Relaxed structures: GaAs/GaP on GaAs0.375P0.625(110)

Each layer is strained to the substrate's lattice, and an alloy is one quasirandom cell.

A superlattice of the two layers (As8Ga16P8), relaxed in r2SCAN:
32
Lattice="3.9004 0 0 0 5.516 0 0 0 31.4702" pbc="T T T"
Ga 0 0.047 0.985
As 1.95 4.134 1.009
As 0 1.377 3.028
Ga 1.95 2.794 3.04
Ga 0 0.03 5.058
As 1.95 4.134 5.068
As 0 1.374 7.087
Ga 1.95 2.785 7.093
Ga 0 0.027 9.115
As 1.95 4.132 9.12
As 0 1.376 11.139
Ga 1.95 2.787 11.149
Ga 0 0.036 13.168
As 1.95 4.134 13.179
As 0 1.376 15.199
Ga 1.95 2.804 15.222
P 1.95 4.134 17.166
Ga 0 5.477 17.187
P 0 1.373 19.076
Ga 1.95 2.731 19.067
P 1.95 4.131 20.975
Ga 0 5.496 20.983
P 0 1.375 22.89
Ga 1.95 2.739 22.886
P 1.95 4.133 24.794
Ga 0 5.497 24.799
P 0 1.373 26.708
Ga 1.95 2.737 26.7
P 1.95 4.131 28.605
Ga 0 5.488 28.615
P 0 1.376 30.513
Ga 1.95 2.719 30.493
